Relaxed point defects in Mg5Te4Se (P3m1)

Each is one defect in a periodic cell, named by the atoms that it adds and removes. Nearby atoms may have rearranged, and its site needn't be the most stable one. Unless it was free, the lattice is the bulk crystal's, which may come from another functional.

Li in place of one Mg atom (LiMg39Se8Te32, charge -1), relaxed in r2SCAN+rVV10:
80
Lattice="8.9805 0 0 4.4902 7.7773 0 0 0 36.4915" pbc="T T T"
Mg 6.728 3.882 0.045
Mg 13.456 7.767 0.001
Mg 11.201 3.879 0.078
Mg 8.961 7.761 0.083
Se 4.488 2.594 0.631
Se 8.965 2.567 0.674
Se 6.706 6.479 0.672
Se 11.234 6.486 0.658
Mg 4.48 2.586 3.209
Mg 11.259 6.494 3.247
Mg 8.947 2.508 3.267
Mg 6.652 6.483 3.264
Te 11.198 3.868 4.119
Te 8.953 7.759 4.11
Te 6.712 3.868 4.177
Te 13.441 7.751 4.363
Mg 4.512 0.023 6.936
Mg 2.27 3.904 6.945
Mg 6.757 3.904 6.999
Mg 0.016 0.009 7.379
Se 4.511 2.611 7.588
Se 9.019 2.67 7.567
Se 6.823 6.482 7.568
Se 11.188 6.468 7.568
Mg 9 2.649 10.146
Mg 6.801 6.465 10.148
Mg 4.485 2.591 10.179
Mg 11.164 6.45 10.153
Te 4.485 7.767 10.809
Te 6.733 3.884 11.109
Te 4.492 0.014 11.178
Te 2.254 3.886 11.171
Li 13.42 7.727 13.686
Mg 6.839 3.949 13.97
Mg 11.182 3.921 14.007
Mg 8.983 7.773 14.014
Te 9.008 2.465 14.779
Te 11.267 6.524 14.843
Te 6.661 6.57 14.786
Te 4.531 2.652 14.855
Mg 8.972 2.56 17.522
Mg 6.712 6.483 17.529
Mg 4.488 2.592 17.615
Mg 11.219 6.474 17.581
Te 6.746 3.889 18.588
Te 11.198 3.872 18.605
Te 8.958 7.763 18.605
Te 13.461 7.764 18.624
Mg 0.053 0.037 21.372
Mg 4.532 0.035 21.366
Mg 2.286 3.921 21.366
Mg 6.796 3.93 21.353
Te 4.547 2.638 22.37
Te 9.031 2.63 22.401
Te 6.787 6.517 22.399
Te 11.275 6.519 22.381
Mg 4.512 2.601 25.144
Mg 8.996 2.595 25.173
Mg 6.751 6.485 25.171
Mg 11.243 6.486 25.153
Te 4.505 0.007 26.159
Te 2.264 3.89 26.16
Te 6.746 3.888 26.174
Te 4.5 7.775 26.174
Mg 4.509 0.017 28.948
Mg 2.267 3.9 28.949
Mg 0.012 0.007 28.963
Mg 6.741 3.893 28.962
Te 9 2.609 29.932
Te 6.758 6.493 29.933
Te 11.238 6.491 29.948
Te 4.503 2.602 29.966
Mg 8.951 2.573 32.734
Mg 6.713 6.452 32.735
Mg 4.448 2.56 32.775
Mg 11.18 6.449 32.753
Te 6.703 3.859 33.714
Te 11.18 3.86 33.741
Te 8.939 7.741 33.746
Te 13.435 7.748 33.683

Li in place of one Mg atom (LiMg39Se8Te32, charge +1), relaxed in r2SCAN+rVV10:
80
Lattice="8.9805 0 0 4.4902 7.7773 0 0 0 36.4915" pbc="T T T"
Mg 6.602 3.955 0.025
Mg 9.069 7.617 0.008
Mg 9.038 0.167 0.124
Mg 2.298 3.766 0.253
Se 11.387 6.411 0.532
Se 6.74 6.553 0.61
Se 4.537 2.42 0.652
Se 8.892 2.759 0.681
Mg 11.317 6.437 3.143
Mg 4.525 2.463 3.239
Mg 6.724 6.534 3.201
Mg 8.894 2.696 3.266
Te 8.97 0.071 4.121
Te 2.278 3.839 4.081
Te 9.048 7.65 4.145
Te 6.641 3.957 4.174
Mg 2.288 3.904 6.937
Mg 0.027 0.041 6.963
Mg 6.747 3.932 6.997
Mg 9.028 7.774 6.977
Se 4.523 2.598 7.547
Se 9.014 2.644 7.539
Se 6.763 6.533 7.561
Se 11.284 6.491 7.551
Mg 4.501 2.579 10.126
Mg 8.994 2.615 10.121
Mg 6.737 6.505 10.139
Mg 11.254 6.47 10.131
Te 8.98 0.024 11.095
Te 2.263 3.879 11.099
Te 6.735 3.899 11.076
Te 9.003 7.762 11.091
Mg 4.53 0.01 13.898
Mg 9.001 0.04 13.904
Mg 2.286 3.898 13.905
Mg 6.755 3.919 13.887
Te 6.762 6.515 14.848
Te 4.533 2.602 14.872
Te 9.005 2.637 14.862
Te 11.267 6.493 14.868
Mg 6.735 6.491 17.64
Mg 4.498 2.574 17.667
Mg 8.978 2.609 17.654
Mg 11.232 6.462 17.661
Te 8.976 0.01 18.617
Te 6.728 3.902 18.632
Te 8.985 7.752 18.648
Te 2.251 3.869 18.651
Mg 9.012 0.062 21.387
Mg 2.301 3.899 21.431
Mg 6.763 3.96 21.408
Mg 9.033 7.775 21.427
Te 4.561 2.6 22.394
Te 9.002 2.652 22.409
Te 11.303 6.502 22.412
Te 6.75 6.553 22.433
Mg 4.555 2.558 25.156
Mg 8.936 2.675 25.17
Mg 11.309 6.5 25.178
Mg 6.666 6.589 25.202
Te 2.289 3.865 26.092
Te 9.02 7.728 26.138
Te 6.7 3.992 26.205
Te 8.945 0.142 26.334
Mg 2.467 3.931 28.808
Mg 6.75 4.168 28.948
Mg 9.206 7.715 28.88
Mg 9.102 0.372 29.107
Te 4.678 2.537 29.879
Te 11.5 6.47 29.967
Te 6.82 6.755 29.998
Te 9.061 3.091 30.113
Mg 10.269 5.082 32.026
Li 7.843 2.8 32.544
Mg 4.516 2.018 32.59
Mg 6.592 6.635 32.765
Te 9.209 7.18 33.638
Te 9.234 0.815 33.752
Te 2.151 2.942 33.847
Te 5.865 4.18 33.79

Li in place of one Mg atom (LiMg39Se8Te32, atomic moments summing to 0.6 μB), relaxed in r2SCAN+rVV10:
80
Lattice="8.9805 0 0 4.4902 7.7773 0 0 0 36.4915" pbc="T T T"
Mg 11.212 3.95 0.002
Mg 4.494 7.697 0.017
Se 9.033 2.535 0.577
Se 4.47 2.642 0.606
Se 6.766 6.423 0.607
Se 11.17 6.54 0.65
Mg 8.997 2.534 3.146
Mg 4.46 2.612 3.171
Mg 6.736 6.414 3.172
Mg 11.169 6.499 3.21
Te 6.749 3.82 4.142
Te 4.487 7.723 4.139
Te 4.43 0.02 4.161
Te 11.188 3.892 4.152
Mg 0.022 0.007 6.944
Mg 6.759 3.892 6.943
Mg 4.497 0.024 6.957
Mg 2.256 3.909 6.953
Se 4.509 2.623 7.585
Se 9.007 2.602 7.587
Se 6.759 6.488 7.584
Se 11.243 6.51 7.58
Mg 4.487 2.6 10.147
Mg 8.982 2.584 10.15
Mg 6.735 6.468 10.147
Mg 11.221 6.489 10.143
Te 4.48 0.002 11.118
Te 6.735 3.877 11.132
Te 11.217 3.894 11.12
Te 4.489 7.766 11.127
Mg 0.027 0.034 13.92
Mg 4.51 0.043 13.913
Mg 6.763 3.922 13.925
Mg 11.247 3.934 13.914
Te 4.512 2.638 14.881
Te 9.013 2.63 14.884
Te 6.765 6.52 14.884
Te 11.248 6.529 14.881
Mg 4.484 2.613 17.675
Mg 8.989 2.603 17.679
Mg 6.741 6.493 17.679
Mg 11.221 6.503 17.676
Te 4.484 0.021 18.647
Te 8.98 0.007 18.639
Te 6.735 3.894 18.634
Te 11.221 3.911 18.647
Mg 0.027 0.038 21.433
Mg 4.509 0.058 21.441
Mg 6.764 3.926 21.428
Mg 11.247 3.952 21.44
Te 9.016 2.634 22.393
Te 4.514 2.655 22.403
Te 6.767 6.519 22.396
Te 11.247 6.545 22.412
Mg 4.477 2.645 25.196
Mg 8.991 2.592 25.184
Mg 6.735 6.473 25.188
Mg 11.204 6.532 25.207
Te 4.452 0.049 26.151
Te 6.75 3.879 26.168
Te 11.202 3.934 26.154
Te 4.498 7.775 26.163
Mg 4.443 0.099 28.938
Mg 11.186 3.947 28.945
Mg 0.074 0.05 28.958
Mg 6.848 3.848 28.964
Te 11.21 6.594 29.826
Te 4.494 2.704 29.891
Te 6.783 6.447 29.935
Te 9.066 2.581 30.012
Mg 10.921 6.768 32.556
Li 9.104 2.172 32.703
Mg 4.432 2.751 32.669
Mg 6.769 6.121 32.704
Te 4.19 0.163 33.67
Te 6.916 3.518 33.651
Te 11.206 4.208 33.672
Te 4.432 7.25 33.734
Mg 6.757 3.833 36.41
Mg 4.447 0.043 36.474

As in place of one Se atom (AsMg40Se7Te32, charge +1), relaxed in r2SCAN+rVV10:
80
Lattice="8.9805 0 0 4.4902 7.7773 0 0 0 36.4915" pbc="T T T"
Mg 0.303 0.124 0.044
Mg 6.982 4.115 0.05
Se 4.769 2.704 0.528
Se 11.444 6.688 0.53
Se 6.99 6.647 0.702
As 9.319 2.806 0.826
Mg 4.21 2.446 2.977
Mg 10.942 6.322 2.979
Mg 8.138 2.106 3.117
Te 10.58 3.519 3.141
Mg 6.627 6.426 3.203
Te 6.287 3.83 4.213
Te 13.186 7.415 4.209
Te 8.842 7.714 4.181
Mg 6.514 3.805 6.999
Mg 13.275 7.644 6.996
Mg 8.783 7.68 6.981
Se 4.288 2.49 7.63
Se 8.76 2.478 7.589
Se 6.556 6.392 7.592
Se 11.019 6.382 7.627
Mg 11.006 3.776 7.922
Mg 4.354 2.43 10.208
Mg 8.668 2.417 10.176
Mg 6.534 6.37 10.155
Mg 11.006 6.456 10.206
Te 10.993 3.76 10.968
Te 6.518 3.802 11.169
Te 8.747 7.65 11.177
Te 13.28 7.638 11.163
Mg 11.108 3.832 13.905
Mg 6.628 3.852 13.989
Mg 8.859 7.721 13.993
Mg 13.368 7.719 13.983
Te 8.887 2.548 14.868
Te 4.372 2.556 14.857
Te 6.628 6.437 14.926
Te 11.121 6.414 14.857
Mg 4.444 2.573 17.688
Mg 8.956 2.574 17.698
Mg 11.189 6.448 17.687
Mg 6.694 6.453 17.743
Te 6.698 3.847 18.629
Te 11.192 3.867 18.64
Te 8.952 7.757 18.621
Te 13.422 7.758 18.632
Mg 0.067 0.045 21.439
Mg 4.572 0.047 21.427
Mg 2.329 3.937 21.447
Mg 6.811 3.921 21.438
Te 4.574 2.636 22.399
Te 9.069 2.641 22.384
Te 6.82 6.528 22.36
Te 11.303 6.531 22.402
Mg 4.613 2.642 25.197
Mg 9.118 2.649 25.179
Mg 6.872 6.538 25.157
Mg 11.346 6.538 25.2
Te 0.138 0.051 26.13
Te 6.868 3.945 26.126
Te 4.608 0.051 26.175
Te 2.372 3.944 26.169
Mg 0.219 0.115 28.906
Mg 6.951 4.004 28.903
Mg 4.686 0.107 28.964
Mg 2.467 4.007 28.951
Te 4.726 2.715 29.913
Te 9.195 2.709 29.902
Te 6.931 6.582 29.934
Te 11.455 6.613 29.903
Mg 4.766 2.715 32.683
Mg 9.229 2.721 32.664
Mg 6.911 6.563 32.707
Mg 11.487 6.638 32.674
Te 4.69 0.095 33.575
Te 2.5 4.024 33.597
Te 0.231 0.165 33.759
Te 7.006 3.977 33.768
Mg 4.715 0.144 36.31
Mg 2.56 4.085 36.343

As in place of one Se atom (AsMg40Se7Te32, charge -1), relaxed in r2SCAN+rVV10:
80
Lattice="8.9805 0 0 4.4902 7.7773 0 0 0 36.4915" pbc="T T T"
Mg 0.038 0.037 0.074
Mg 2.274 3.907 0.063
Mg 6.785 3.905 0.067
Se 4.534 2.605 0.576
Se 9.026 2.624 0.65
Se 6.789 6.514 0.587
Se 11.255 6.518 0.578
Mg 4.501 2.582 3.159
Mg 6.752 6.482 3.17
Mg 11.222 6.488 3.161
Mg 8.992 2.593 3.27
Te 2.279 3.902 4.082
Te 6.712 3.896 4.085
Te 4.491 7.741 4.08
Te 8.983 7.775 4.133
Mg 11.162 3.856 6.947
Mg 8.979 0.097 6.954
Mg 6.809 3.847 6.959
Mg 8.974 7.776 6.976
As 8.996 2.611 7.478
Se 6.726 6.483 7.548
Se 11.24 6.488 7.55
Se 4.495 2.607 7.553
Mg 8.958 2.58 9.984
Mg 4.462 2.587 10.1
Mg 6.681 6.448 10.096
Mg 11.214 6.456 10.097
Te 6.708 3.858 11.131
Te 11.193 3.867 11.135
Te 8.94 7.747 11.098
Te 13.435 7.77 11.132
Mg 6.7 3.875 13.873
Mg 11.204 3.891 13.889
Mg 8.946 7.764 13.86
Mg 13.44 7.772 13.874
Te 4.465 2.574 14.898
Te 8.954 2.59 14.9
Te 6.707 6.471 14.89
Te 11.194 6.489 14.902
Mg 4.43 2.543 17.659
Mg 8.921 2.55 17.66
Mg 6.671 6.434 17.652
Mg 11.163 6.44 17.661
Te 6.672 3.842 18.662
Te 11.165 3.844 18.659
Te 8.912 7.726 18.661
Te 13.408 7.731 18.662
Mg 6.711 3.878 21.437
Mg 11.205 3.879 21.432
Mg 8.956 7.766 21.433
Mg 13.448 7.766 21.437
Te 4.472 2.584 22.427
Te 8.962 2.586 22.421
Te 6.716 6.473 22.426
Te 11.205 6.475 22.426
Mg 4.475 2.576 25.217
Mg 8.968 2.582 25.209
Mg 6.725 6.471 25.215
Mg 11.209 6.47 25.216
Te 6.72 3.874 26.182
Te 11.209 3.875 26.192
Te 8.964 7.763 26.201
Te 13.455 7.764 26.182
Mg 0.037 0.025 28.985
Mg 4.529 0.026 29.01
Mg 2.28 3.913 28.995
Mg 6.773 3.912 28.985
Te 4.533 2.628 29.948
Te 9.019 2.618 29.945
Te 6.771 6.506 29.942
Te 11.274 6.507 29.95
Mg 4.518 2.619 32.769
Mg 9.004 2.602 32.765
Mg 6.747 6.487 32.762
Mg 11.267 6.487 32.771
Te 0.025 0.014 33.718
Te 4.512 0.008 33.651
Te 2.262 3.894 33.705
Te 6.763 3.898 33.713
Mg 4.524 0.021 36.476

As in place of one Se atom (AsMg90Se17Te72, atomic moments summing to 0.5 μB), relaxed in r2SCAN+rVV10:
180
Lattice="13.4707 0 0 6.7354 11.666 0 0 0 36.4915" pbc="T T T"
Se 4.509 2.6 0.599
Se 9.002 2.612 0.64
Se 13.473 2.603 0.632
Se 6.745 6.494 0.609
Se 11.232 6.486 0.636
Se 15.724 6.506 0.598
Se 8.982 10.386 0.634
Se 13.483 10.385 0.61
Se 17.98 10.392 0.636
Mg 4.511 2.591 3.158
Mg 9.006 2.605 3.208
Mg 13.475 2.603 3.198
Mg 6.737 6.488 3.168
Mg 11.227 6.472 3.202
Mg 15.72 6.511 3.156
Mg 8.967 10.384 3.201
Mg 13.471 10.38 3.171
Mg 17.979 10.397 3.203
Te 2.272 3.913 4.085
Te 6.746 3.898 4.147
Te 4.499 7.794 4.141
Te 13.469 7.789 4.147
Te 4.49 0.004 4.152
Te 8.981 0.005 4.164
Te 13.476 0.029 4.228
Te 11.247 3.889 4.235
Te 8.976 7.781 4.156
Mg 4.496 0.009 6.943
Mg 2.292 3.932 6.88
Mg 6.741 3.902 6.94
Mg 8.964 7.786 6.949
Mg 13.468 7.801 6.94
Mg 17.962 7.799 6.936
Mg 8.99 0.02 6.958
Mg 11.216 3.956 7.067
Mg 6.772 11.654 7.06
As 13.526 2.643 7.516
Se 4.515 2.602 7.553
Se 8.956 2.609 7.605
Se 6.726 6.492 7.585
Se 11.205 6.546 7.608
Se 15.724 6.522 7.553
Se 9.01 10.347 7.605
Se 13.475 10.387 7.587
Se 17.95 10.363 7.603
Mg 13.177 2.442 10.149
Mg 4.365 2.546 10.097
Mg 6.653 6.444 10.141
Mg 15.602 6.411 10.098
Mg 13.404 10.343 10.142
Mg 8.831 2.563 10.153
Mg 11.144 6.485 10.16
Mg 8.927 10.325 10.156
Mg 17.85 10.272 10.151
Te 15.504 3.777 10.986
Te 6.583 3.853 11.122
Te 11.06 3.886 11.146
Te 8.884 7.741 11.149
Te 17.844 7.679 11.122
Te 13.4 7.751 11.126
Te 11.156 11.637 11.124
Te 15.644 11.637 11.131
Te 20.106 11.551 11.142
Mg 15.587 3.824 13.812
Mg 6.634 3.856 13.908
Mg 11.121 3.86 13.942
Mg 8.903 7.745 13.938
Mg 13.402 7.748 13.917
Mg 17.871 7.719 13.907
Mg 11.157 11.638 13.915
Mg 15.642 11.636 13.918
Mg 20.116 11.603 13.939
Te 4.369 2.573 14.847
Te 15.629 6.399 14.848
Te 13.371 2.542 14.864
Te 8.875 2.559 14.887
Te 6.655 6.444 14.883
Te 11.156 6.453 14.891
Te 8.912 10.341 14.889
Te 13.397 10.339 14.884
Te 17.866 10.307 14.885
Mg 4.409 2.56 17.648
Mg 15.646 6.428 17.649
Mg 8.907 2.558 17.681
Mg 13.402 2.553 17.662
Mg 6.668 6.443 17.675
Mg 11.163 6.45 17.684
Mg 8.921 10.333 17.682
Mg 13.409 10.336 17.676
Mg 17.894 10.323 17.68
Te 6.655 3.849 18.635
Te 15.642 3.847 18.637
Te 11.161 3.853 18.633
Te 8.914 7.741 18.643
Te 13.417 7.743 18.634
Te 17.886 7.728 18.635
Te 11.166 11.64 18.635
Te 15.656 11.632 18.645
Te 20.142 11.629 18.634
Mg 6.704 3.879 21.43
Mg 11.199 3.878 21.431
Mg 15.687 3.878 21.432
Mg 8.953 7.767 21.436
Mg 13.447 7.767 21.431
Mg 17.932 7.764 21.43
Mg 11.199 11.659 21.431
Mg 15.69 11.656 21.438
Mg 20.179 11.656 21.431
Te 4.461 2.583 22.4
Te 8.952 2.585 22.397
Te 13.442 2.581 22.398
Te 6.707 6.471 22.397
Te 11.2 6.471 22.396
Te 15.689 6.469 22.4
Te 8.955 10.36 22.396
Te 13.442 10.359 22.397
Te 17.937 10.356 22.397
Mg 4.467 2.578 25.195
Mg 8.956 2.579 25.193
Mg 13.447 2.578 25.194
Mg 6.711 6.466 25.193
Mg 11.203 6.468 25.192
Mg 15.692 6.466 25.195
Mg 8.958 10.356 25.192
Mg 13.447 10.355 25.194
Mg 17.937 10.354 25.193
Te 6.713 3.876 26.159
Te 11.203 3.876 26.156
Te 15.694 3.875 26.16
Te 8.958 7.764 26.156
Te 13.448 7.764 26.159
Te 17.939 7.763 26.159
Te 11.204 11.653 26.159
Te 15.694 11.653 26.156
Te 20.184 11.652 26.156
Mg 4.493 0.008 28.955
Mg 8.982 0.006 28.952
Mg 13.472 0.006 28.952
Mg 2.248 3.896 28.955
Mg 6.737 3.896 28.955
Mg 11.228 3.895 28.952
Mg 8.982 7.783 28.951
Mg 13.474 7.784 28.955
Mg 17.963 7.783 28.955
Te 4.492 2.599 29.921
Te 8.983 2.598 29.916
Te 13.473 2.599 29.916
Te 6.738 6.488 29.919
Te 11.227 6.488 29.916
Te 15.718 6.488 29.921
Te 8.983 10.376 29.915
Te 13.474 10.377 29.919
Te 17.962 10.377 29.916
Mg 4.485 2.592 32.717
Mg 8.977 2.59 32.711
Mg 13.47 2.594 32.712
Mg 6.733 6.481 32.715
Mg 11.22 6.483 32.71
Mg 15.711 6.479 32.717
Mg 8.977 10.368 32.71
Mg 13.469 10.37 32.715
Mg 17.956 10.371 32.711
Te 8.979 0.001 33.684
Te 13.469 0 33.673
Te 6.736 3.887 33.675
Te 11.223 3.889 33.673
Te 15.713 3.888 33.684
Te 8.978 7.779 33.682
Te 13.465 7.778 33.674
Te 17.959 7.78 33.674
Te 11.221 11.664 33.673
Mg 0.008 0.016 36.467
Mg 4.496 0.008 36.469
Mg 8.997 0.019 36.481
Mg 2.253 3.901 36.485
Mg 6.753 3.9 36.471
Mg 11.236 3.9 36.467
Mg 4.502 7.799 36.471
Mg 8.989 7.79 36.479
Mg 13.473 7.79 36.47

Bi in place of one Te atom (BiMg40Se8Te31, charge +1), relaxed in r2SCAN+rVV10:
80
Lattice="8.9805 0 0 4.4902 7.7773 0 0 0 36.4915" pbc="T T T"
Mg 0.027 0.023 0.027
Mg 6.754 3.938 0.156
Se 4.535 2.551 0.596
Se 9.018 2.623 0.609
Se 11.288 6.44 0.583
Se 6.78 6.552 0.633
Mg 4.486 2.536 3.179
Mg 8.989 2.594 3.189
Mg 11.24 6.431 3.167
Mg 6.739 6.513 3.208
Te 6.715 3.888 4.096
Te 13.448 7.775 4.134
Te 2.26 3.85 4.154
Te 9.01 7.733 4.158
Mg 8.975 0.013 6.947
Mg 6.731 3.902 6.921
Mg 4.5 0.003 6.962
Mg 2.251 3.893 6.962
Se 4.505 2.602 7.581
Se 8.977 2.613 7.57
Se 6.737 6.497 7.57
Se 11.238 6.489 7.589
Mg 4.469 2.573 10.144
Mg 8.941 2.589 10.135
Mg 6.702 6.475 10.135
Mg 11.199 6.466 10.151
Te 6.697 3.885 11.13
Te 11.194 3.865 11.121
Te 8.946 7.755 11.137
Te 13.436 7.772 11.126
Mg 8.948 0.017 13.909
Mg 6.699 3.913 13.911
Mg 11.2 3.88 13.903
Mg 8.953 7.769 13.925
Te 4.469 2.593 14.896
Te 8.943 2.614 14.901
Te 6.694 6.501 14.923
Te 11.21 6.471 14.896
Mg 4.41 2.539 17.663
Mg 8.859 2.59 17.666
Mg 11.161 6.413 17.664
Mg 6.603 6.47 17.697
Te 8.904 7.707 18.628
Te 8.848 0.011 18.704
Te 11.136 3.814 18.678
Te 6.611 3.873 18.709
Mg 11.146 3.785 21.436
Mg 8.948 7.68 21.37
Mg 8.818 0.085 21.467
Mg 6.6 3.908 21.47
Te 11.166 6.371 22.444
Te 6.613 6.553 22.356
Te 4.418 2.462 22.456
Te 8.839 2.67 22.564
Mg 6.423 6.57 25.061
Mg 4.167 2.197 25.17
Mg 11.119 6.085 25.177
Mg 8.581 2.565 25.324
Te 6.186 3.997 26.152
Te 13.145 7.724 26.179
Te 8.862 7.318 26.335
Te 2.062 3.521 26.389
Mg 7.694 5.16 28.219
Mg 3.976 4.281 28.332
Mg 8.847 0.336 28.975
Mg 4.878 0.048 29.141
Bi 8.411 3.015 29.913
Te 11.513 6.14 29.87
Te 6.774 7.135 29.935
Te 5.426 2.582 30.057
Mg 11.419 6.327 32.735
Mg 6.736 6.615 32.738
Mg 8.842 2.749 32.834
Mg 4.67 2.505 32.87
Te 2.318 3.725 33.599
Te 9.137 7.635 33.604
Te 8.968 0.113 33.679
Te 6.669 4.088 33.838
Mg 2.299 3.848 36.459
Mg 9.051 7.74 36.468

Bi in place of one Te atom (BiMg90Se18Te71, charge -1), relaxed in r2SCAN+rVV10:
180
Lattice="13.4707 0 0 6.7354 11.666 0 0 0 36.4915" pbc="T T T"
Se 9.073 10.325 0.547
Se 17.875 10.318 0.548
Mg 6.734 11.659 0.475
Se 4.501 2.596 0.583
Se 8.986 2.592 0.583
Se 13.479 2.684 0.55
Se 6.74 6.485 0.583
Se 11.235 6.481 0.577
Se 15.716 6.479 0.577
Se 13.474 10.366 0.576
Mg 13.468 2.6 3.125
Mg 11.217 6.463 3.146
Mg 15.705 6.458 3.145
Mg 9.011 10.344 3.121
Mg 17.899 10.328 3.123
Mg 13.458 10.362 3.144
Mg 4.481 2.581 3.156
Mg 8.987 2.575 3.155
Mg 6.728 6.492 3.155
Bi 20.184 11.631 3.895
Te 2.25 3.892 4.127
Te 6.735 3.886 4.117
Te 11.212 3.895 4.123
Te 8.991 7.744 4.122
Te 17.93 7.733 4.13
Te 13.463 7.766 4.12
Te 11.246 11.659 4.13
Te 15.671 11.655 4.13
Mg 0.011 0.006 6.686
Mg 6.744 3.895 6.905
Mg 11.245 3.89 6.898
Mg 15.711 3.892 6.903
Mg 8.992 7.795 6.898
Mg 13.477 7.781 6.911
Mg 17.962 7.797 6.905
Mg 11.227 11.661 6.905
Mg 15.732 11.659 6.905
Se 4.499 2.599 7.572
Se 8.99 2.597 7.571
Se 13.48 2.597 7.556
Se 6.744 6.491 7.571
Se 11.235 6.487 7.575
Se 15.721 6.488 7.579
Se 8.99 10.377 7.556
Se 13.479 10.372 7.58
Se 17.97 10.377 7.559
Mg 4.481 2.584 10.122
Mg 8.976 2.583 10.121
Mg 13.463 2.574 10.095
Mg 6.728 6.478 10.121
Mg 11.215 6.472 10.122
Mg 15.709 6.472 10.126
Mg 8.964 10.369 10.096
Mg 13.463 10.362 10.127
Mg 17.965 10.369 10.099
Te 6.728 3.882 11.113
Te 11.222 3.877 11.111
Te 15.703 3.876 11.113
Te 8.973 7.777 11.111
Te 13.461 7.767 11.117
Te 17.953 7.776 11.112
Te 11.213 11.656 11.113
Te 15.713 11.656 11.113
Te 20.201 11.661 11.122
Mg 0.009 0.009 13.897
Mg 4.498 0.008 13.892
Mg 8.99 0.009 13.893
Mg 2.253 3.896 13.892
Mg 6.744 3.898 13.893
Mg 11.235 3.896 13.89
Mg 4.499 7.787 13.892
Mg 8.989 7.787 13.89
Mg 13.479 7.785 13.896
Te 4.499 2.601 14.876
Te 8.988 2.602 14.876
Te 13.479 2.602 14.879
Te 6.744 6.49 14.876
Te 11.233 6.488 14.875
Te 15.725 6.489 14.875
Te 8.99 10.377 14.879
Te 13.479 10.378 14.876
Te 17.968 10.378 14.879
Mg 4.481 2.582 17.66
Mg 8.972 2.582 17.661
Mg 13.462 2.582 17.662
Mg 6.727 6.471 17.661
Mg 11.217 6.47 17.66
Mg 15.707 6.471 17.66
Mg 8.972 10.359 17.662
Mg 13.462 10.359 17.661
Mg 17.952 10.359 17.662
Te 6.727 3.878 18.635
Te 11.217 3.878 18.634
Te 15.707 3.879 18.634
Te 8.972 7.766 18.635
Te 13.462 7.767 18.634
Te 17.952 7.766 18.634
Te 11.217 11.656 18.634
Te 15.707 11.656 18.634
Te 20.198 11.655 18.634
Mg 0.008 0.007 21.425
Mg 4.497 0.008 21.426
Mg 8.989 0.007 21.425
Mg 2.253 3.894 21.426
Mg 6.743 3.896 21.427
Mg 11.234 3.895 21.426
Mg 4.498 7.785 21.426
Mg 8.988 7.785 21.426
Mg 13.479 7.785 21.427
Te 4.497 2.599 22.392
Te 8.989 2.599 22.392
Te 13.478 2.598 22.392
Te 6.743 6.49 22.392
Te 11.233 6.488 22.392
Te 15.725 6.487 22.39
Te 8.988 10.378 22.392
Te 13.479 10.379 22.391
Te 17.969 10.378 22.392
Mg 4.478 2.583 25.191
Mg 8.979 2.582 25.19
Mg 13.462 2.58 25.19
Mg 6.728 6.481 25.19
Mg 11.217 6.472 25.19
Mg 15.711 6.471 25.189
Mg 8.97 10.364 25.19
Mg 13.463 10.366 25.189
Mg 17.956 10.364 25.19
Te 6.73 3.883 26.129
Te 15.704 3.88 26.15
Te 8.975 7.774 26.15
Te 13.465 7.772 26.133
Te 17.953 7.773 26.149
Te 11.215 11.657 26.15
Te 15.711 11.657 26.149
Te 11.222 3.88 26.151
Te 20.198 11.658 26.156
Mg 6.742 3.893 28.93
Mg 13.475 7.78 28.935
Mg 0.005 0.002 28.964
Mg 11.246 3.882 28.959
Mg 15.707 3.882 28.958
Mg 8.985 7.797 28.959
Mg 17.967 7.797 28.958
Mg 11.216 11.663 28.958
Mg 15.736 11.663 28.958
Te 4.499 2.598 29.884
Te 8.983 2.598 29.887
Te 13.477 2.582 29.944
Te 6.74 6.482 29.887
Te 11.231 6.484 29.885
Te 15.719 6.484 29.884
Te 8.976 10.379 29.943
Te 13.475 10.371 29.883
Te 17.975 10.379 29.942
Mg 4.485 2.583 32.691
Mg 8.969 2.583 32.693
Mg 6.727 6.466 32.694
Mg 11.218 6.468 32.692
Mg 15.702 6.467 32.69
Mg 13.458 10.354 32.688
Mg 13.461 2.501 32.779
Mg 8.904 10.393 32.778
Mg 18.012 10.393 32.776
Te 2.24 3.876 33.629
Te 6.727 3.877 33.649
Te 11.213 3.877 33.634
Te 4.479 7.758 33.626
Te 8.972 7.759 33.632
Te 13.461 7.764 33.644
Te 11.218 11.657 33.625
Te 15.698 11.656 33.625
Te 20.192 11.648 33.892
Mg 4.51 0 36.431
Mg 2.255 3.898 36.436
Mg 11.229 3.898 36.441
Mg 4.481 7.763 36.433
Mg 8.996 7.768 36.439
Mg 13.474 7.775 36.45
Mg 15.702 11.663 36.431
Mg 6.743 3.892 36.461
